Relaxed structures: Rb2NaMnH6

Films of Rb2NaMnH6 with (11-20) faces were cut to different thicknesses. Each has the bulk's composition, and bare surfaces. Indices refer to the conventional cell of the ordered crystal (P-3m1). The in-plane lattice was held at the bulk's, and all atoms relaxed.

The (11-20) surface of Rb2NaMnH6 (P-3m1), 5.9 Å film, spin-polarized, relaxed in HSE06:
20
Lattice="5.6011 0 0 0 10.4383 0 0 0 18.3216" pbc="T T F"
H 3.707 4.477 6.764
H 1.894 5.961 6.764
Na 0 5.219 7.518
Rb 3.923 1.956 7.75
Rb 1.678 8.482 7.75
H 1.801 3.862 7.908
Mn 2.801 5.219 7.931
H 3.8 6.576 7.908
H 3.82 4.524 9.121
H 1.781 5.914 9.121
H 1.781 0.695 9.201
H 3.82 9.743 9.201
Mn 2.801 0 10.391
H 3.8 1.357 10.414
H 1.801 9.082 10.414
Rb 1.678 3.263 10.572
Rb 3.923 7.175 10.572
Na 0 0 10.804
H 1.894 0.742 11.558
H 3.707 9.696 11.558

The (11-20) surface of Rb2NaMnH6 (P-3m1), 5.9 Å film, spin-polarized, relaxed in PBEsol:
20
Lattice="5.6307 0 0 0 10.2932 0 0 0 18.3216" pbc="T T F"
H 3.685 4.416 6.779
H 1.946 5.877 6.779
Na 0 5.147 7.493
Rb 3.952 1.915 7.783
Rb 1.679 8.378 7.783
H 1.842 3.797 7.893
H 3.788 6.496 7.893
Mn 2.815 5.147 7.962
H 3.855 4.46 9.114
H 1.775 5.834 9.114
H 1.775 0.687 9.208
H 3.855 9.606 9.208
Mn 2.815 0 10.359
H 3.788 1.35 10.429
H 1.842 8.944 10.429
Rb 1.679 3.231 10.538
Rb 3.952 7.062 10.538
Na 0 0 10.828
H 1.946 0.73 11.542
H 3.685 9.563 11.542

The (11-20) surface of Rb2NaMnH6 (P-3m1), 5.9 Å film, spin-polarized, relaxed in r2SCAN:
20
Lattice="5.5868 0 0 0 10.4141 0 0 0 18.3216" pbc="T T F"
H 3.67 4.467 6.744
H 1.917 5.947 6.744
Na 0 5.207 7.473
Rb 3.968 1.943 7.772
Rb 1.619 8.471 7.772
H 1.807 3.849 7.89
Mn 2.793 5.207 7.926
H 3.78 6.565 7.89
H 3.814 4.515 9.111
H 1.773 5.899 9.111
H 1.773 0.692 9.211
H 3.814 9.722 9.211
Mn 2.793 0 10.396
H 3.78 1.358 10.431
H 1.807 9.056 10.431
Rb 1.619 3.264 10.55
Rb 3.968 7.15 10.55
Na 0 0 10.848
H 1.917 0.74 11.577
H 3.67 9.674 11.577

The (11-20) surface of Rb2NaMnH6 (P-3m1), 8.9 Å film, spin-polarized, relaxed in HSE06:
30
Lattice="5.6011 0 0 0 10.4383 0 0 0 21.293" pbc="T T F"
H 3.692 4.424 6.581
H 1.909 6.015 6.581
Na 0 5.219 7.257
Mn 2.801 5.219 7.739
Rb 3.759 1.996 7.818
H 1.758 3.886 7.772
H 3.843 6.552 7.772
Rb 1.842 8.442 7.818
H 3.789 4.491 8.906
H 1.812 5.948 8.906
H 1.805 0.634 9.44
H 3.796 9.804 9.44
Na 0 0 10.646
Mn 2.801 0 10.646
H 3.742 1.39 10.646
Rb 1.559 3.648 10.646
Rb 4.043 6.79 10.646
H 1.86 9.048 10.646
H 1.805 0.634 11.853
H 3.796 9.804 11.853
H 3.789 4.491 12.387
H 1.812 5.948 12.387
Rb 3.759 1.996 13.475
H 1.758 3.886 13.521
H 3.843 6.552 13.521
Rb 1.842 8.442 13.475
Mn 2.801 5.219 13.554
Na 0 5.219 14.036
H 3.692 4.424 14.712
H 1.909 6.015 14.712

The (11-20) surface of Rb2NaMnH6 (P-3m1), 8.9 Å film, spin-polarized, relaxed in PBEsol:
30
Lattice="5.6307 0 0 0 10.2932 0 0 0 21.293" pbc="T T F"
H 3.674 4.353 6.613
H 1.956 5.94 6.613
Na 0 5.147 7.278
H 1.805 3.823 7.797
Mn 2.815 5.147 7.775
H 3.826 6.47 7.797
Rb 3.808 1.919 7.912
Rb 1.822 8.374 7.912
H 3.815 4.447 8.92
H 1.816 5.846 8.92
H 1.824 0.65 9.456
H 3.806 9.643 9.456
Na 0 0 10.646
Mn 2.815 0 10.646
H 3.734 1.396 10.646
Rb 1.612 3.527 10.646
Rb 4.018 6.766 10.646
H 1.897 8.897 10.646
H 1.824 0.65 11.837
H 3.806 9.643 11.837
H 3.815 4.447 12.373
H 1.816 5.846 12.373
Rb 3.808 1.919 13.381
Rb 1.822 8.374 13.381
H 1.805 3.823 13.496
Mn 2.815 5.147 13.518
H 3.826 6.47 13.496
Na 0 5.147 14.015
H 3.674 4.353 14.68
H 1.956 5.94 14.68

The (11-20) surface of Rb2NaMnH6 (P-3m1), 8.9 Å film, spin-polarized, relaxed in r2SCAN:
30
Lattice="5.5868 0 0 0 10.4141 0 0 0 21.293" pbc="T T F"
H 3.664 4.426 6.58
H 1.923 5.988 6.58
Na 0 5.207 7.265
Rb 3.812 1.984 7.832
H 1.77 3.869 7.779
Mn 2.793 5.207 7.753
H 3.817 6.545 7.779
Rb 1.775 8.431 7.832
H 3.786 4.489 8.917
H 1.801 5.925 8.917
H 1.814 0.644 9.439
H 3.773 9.77 9.439
Na 0 0 10.646
Mn 2.793 0 10.646
H 3.723 1.392 10.646
Rb 1.544 3.619 10.646
Rb 4.043 6.795 10.646
H 1.864 9.022 10.646
H 1.814 0.644 11.854
H 3.773 9.77 11.854
H 3.786 4.489 12.376
H 1.801 5.925 12.376
Rb 3.812 1.984 13.461
H 1.77 3.869 13.514
Mn 2.793 5.207 13.54
H 3.817 6.545 13.514
Rb 1.775 8.431 13.461
Na 0 5.207 14.028
H 3.664 4.426 14.713
H 1.923 5.988 14.713

The (11-20) surface of Rb2NaMnH6 (P-3m1), 11.9 Å film, spin-polarized, relaxed in HSE06:
40
Lattice="5.6011 0 0 0 10.4383 0 0 0 24.2644" pbc="T T F"
H 3.705 4.462 6.63
H 1.896 5.976 6.63
Na 0 5.219 7.398
Rb 3.801 2.001 7.736
Rb 1.8 8.438 7.736
H 1.779 3.873 7.828
Mn 2.801 5.219 7.798
H 3.822 6.565 7.828
H 3.81 4.501 8.961
H 1.791 5.937 8.961
H 1.803 0.65 9.289
H 3.798 9.789 9.289
Na 0 0 10.52
Mn 2.801 0 10.493
H 3.768 1.373 10.527
H 1.833 9.065 10.527
Rb 1.727 3.54 10.688
Rb 3.874 6.899 10.688
H 1.827 0.678 11.675
H 3.774 9.76 11.675
H 3.774 4.541 12.589
H 1.827 5.898 12.589
Rb 3.874 1.68 13.576
Rb 1.727 8.759 13.576
H 1.833 3.846 13.737
Na 0 5.219 13.744
H 3.768 6.592 13.737
Mn 2.801 5.219 13.772
H 3.798 4.57 14.975
H 1.803 5.869 14.975
H 1.791 0.718 15.303
H 3.81 9.72 15.303
H 3.822 1.346 16.437
H 1.779 9.092 16.437
Mn 2.801 0 16.467
Rb 1.8 3.219 16.529
Rb 3.801 7.22 16.529
Na 0 0 16.866
H 1.896 0.757 17.634
H 3.705 9.682 17.634

The (11-20) surface of Rb2NaMnH6 (P-3m1), 11.9 Å film, spin-polarized, relaxed in PBEsol:
40
Lattice="5.6307 0 0 0 10.2932 0 0 0 24.2644" pbc="T T F"
H 3.685 4.385 6.669
H 1.946 5.908 6.669
Na 0 5.147 7.415
Mn 2.815 5.147 7.841
Rb 3.853 1.928 7.856
H 1.82 3.813 7.867
H 3.81 6.48 7.867
Rb 1.778 8.365 7.856
H 3.829 4.455 8.98
H 1.801 5.838 8.98
H 1.819 0.647 9.33
H 3.812 9.646 9.33
Mn 2.815 0 10.522
Na 0 0 10.587
H 3.765 1.37 10.586
H 1.866 8.923 10.586
Rb 1.768 3.47 10.74
Rb 3.862 6.824 10.74
H 1.862 0.684 11.699
H 3.769 9.609 11.699
H 3.769 4.463 12.565
H 1.862 5.83 12.565
Rb 3.862 1.677 13.525
Rb 1.768 8.616 13.525
H 1.866 3.776 13.679
Na 0 5.147 13.677
Mn 2.815 5.147 13.742
H 3.765 6.517 13.679
H 3.812 4.499 14.934
H 1.819 5.794 14.934
H 1.801 0.691 15.284
H 3.829 9.602 15.284
Mn 2.815 0 16.424
H 3.81 1.334 16.397
Rb 1.778 3.218 16.409
Rb 3.853 7.075 16.409
H 1.82 8.959 16.397
Na 0 0 16.849
H 1.946 0.761 17.596
H 3.685 9.532 17.596

The (11-20) surface of Rb2NaMnH6 (P-3m1), 11.9 Å film, spin-polarized, relaxed in r2SCAN:
40
Lattice="5.5868 0 0 0 10.4141 0 0 0 24.2644" pbc="T T F"
H 3.677 4.457 6.631
H 1.91 5.957 6.631
Na 0 5.207 7.395
Rb 3.858 1.986 7.765
H 1.79 3.856 7.833
Mn 2.793 5.207 7.81
H 3.797 6.558 7.833
Rb 1.729 8.428 7.765
H 3.802 4.498 8.975
H 1.785 5.916 8.975
H 1.811 0.658 9.301
H 3.776 9.756 9.301
Na 0 0 10.548
Mn 2.793 0 10.506
H 3.746 1.377 10.546
H 1.841 9.037 10.546
Rb 1.702 3.525 10.689
Rb 3.885 6.889 10.689
H 1.839 0.682 11.694
H 3.748 9.732 11.694
H 3.748 4.525 12.57
H 1.839 5.889 12.57
Rb 3.885 1.682 13.575
Rb 1.702 8.732 13.575
H 1.841 3.83 13.718
Na 0 5.207 13.716
H 3.746 6.584 13.718
Mn 2.793 5.207 13.758
H 3.776 4.549 14.964
H 1.811 5.865 14.964
H 1.785 0.709 15.29
H 3.802 9.706 15.29
H 3.797 1.351 16.431
H 1.79 9.063 16.431
Mn 2.793 0 16.454
Rb 1.729 3.221 16.499
Rb 3.858 7.194 16.499
Na 0 0 16.869
H 1.91 0.75 17.633
H 3.677 9.664 17.633
